Relaxed structures: P3121 Te(10-10) on I4/mcm CsN3(112)

2 cells of Te(10-10) on 1 of CsN3(112), with [0001] along [11-1]; the film is strained by +2.9% and +2.2% in the plane and −2.7% along its normal. The learned potential PET-MAD placed the film on the substrate, for up to three pairs of terminations. DFT then relaxed up to 6 Å on each side of the interface, with the rest of the substrate held and the rest of the film rigid, and the same atoms of each slab alone.

The interface (Cs12N36Te36), relaxed in r2SCAN+rVV10:
84
Lattice="6.0835 0 0 0 9.1874 0 0 0 53.76" pbc="T T F"
N 1.762 2.308 7.417
Cs 3.72 4.632 7.481
N 0.679 8.072 7.535
Cs 3.716 9.162 7.474
N 0.687 5.718 7.572
N 0.681 6.895 7.555
N 0.664 2.306 7.817
N 5.645 2.303 8.238
N 4.2 6.898 9.701
Cs 0.305 0.021 10.527
N 3.351 1.113 10.51
N 3.346 2.288 10.5
N 3.343 3.464 10.502
Cs 0.301 4.58 10.535
N 3.346 6.897 10.511
N 2.493 6.895 11.32
N 0.867 2.297 12.793
Cs 3.015 0 13.569
N 6.057 2.297 13.569
Cs 3.015 4.594 13.569
N 6.057 5.707 13.569
N 6.057 6.891 13.569
N 6.057 8.074 13.569
N 5.163 2.297 14.345
N 3.482 6.891 15.804
Cs 5.63 0 16.58
N 2.588 1.113 16.58
N 2.588 2.297 16.58
N 2.588 3.481 16.58
Cs 5.63 4.594 16.58
N 2.588 6.891 16.58
N 1.694 6.891 17.356
N 0.031 2.293 18.823
Cs 2.262 0.002 19.551
Cs 2.269 4.561 19.583
N 5.301 2.289 19.675
N 5.321 5.699 19.688
N 5.314 6.878 19.677
N 5.306 8.055 19.666
N 4.484 2.286 20.524
N 2.759 6.887 21.734
N 1.675 1.129 22.396
N 1.811 6.902 22.432
N 1.735 2.304 22.453
N 1.802 3.479 22.535
Cs 4.89 4.596 22.71
Cs 4.825 9.169 22.704
N 0.885 6.915 23.159
Te 2.759 6.757 25.512
Te 2.866 2.217 25.62
Te 0.831 0.488 26.464
Te 0.764 5.038 26.49
Te 4.827 6.821 27.437
Te 4.913 2.239 27.551
Te 2.909 4.546 29.302
Te 2.904 9.13 29.313
Te 0.9 2.791 30.289
Te 0.9 7.385 30.289
Te 4.968 4.537 31.291
Te 4.968 9.13 31.291
Te 2.937 2.241 33.046
Te 2.937 6.835 33.046
Te 0.9 0.494 34.051
Te 0.9 5.088 34.051
Te 4.968 2.24 35.053
Te 4.968 6.833 35.053
Te 2.937 4.538 36.809
Te 2.937 9.132 36.809
Te 0.9 2.791 37.813
Te 0.9 7.385 37.813
Te 4.968 4.537 38.816
Te 4.968 9.13 38.816
Te 2.937 2.241 40.571
Te 2.937 6.835 40.571
Te 0.9 0.494 41.575
Te 0.9 5.088 41.575
Te 4.979 2.257 42.547
Te 4.979 6.851 42.547
Te 2.977 4.556 44.342
Te 2.977 9.15 44.342
Te 0.979 2.81 45.427
Te 0.979 7.404 45.427
Te 5.022 4.463 46.3
Te 5.022 9.057 46.3

The strained slab of P3121 Te(10-10) alone (Te36), relaxed in r2SCAN+rVV10:
36
Lattice="6.0835 0 0 0 9.1874 0 0 0 34.56" pbc="T T F"
Te 2.921 2.14 6.92
Te 2.921 6.734 6.919
Te 0.891 0.472 7.835
Te 0.891 5.065 7.835
Te 4.951 2.219 8.869
Te 4.952 6.813 8.868
Te 2.949 4.516 10.659
Te 2.949 9.109 10.659
Te 0.939 2.762 11.644
Te 0.939 7.356 11.644
Te 5.007 4.507 12.646
Te 5.007 9.101 12.646
Te 2.976 2.212 14.401
Te 2.976 6.806 14.401
Te 0.939 0.465 15.406
Te 0.939 5.059 15.406
Te 5.007 2.21 16.408
Te 5.007 6.804 16.408
Te 2.976 4.509 18.163
Te 2.976 9.103 18.163
Te 0.939 2.762 19.168
Te 0.939 7.356 19.168
Te 5.007 4.507 20.17
Te 5.007 9.101 20.17
Te 2.976 2.212 21.925
Te 2.976 6.806 21.925
Te 0.939 0.465 22.93
Te 0.939 5.059 22.93
Te 5.018 2.228 23.902
Te 5.018 6.822 23.902
Te 3.016 4.527 25.697
Te 3.016 9.12 25.697
Te 1.018 2.781 26.782
Te 1.018 7.375 26.782
Te 5.061 4.434 27.655
Te 5.061 9.028 27.655
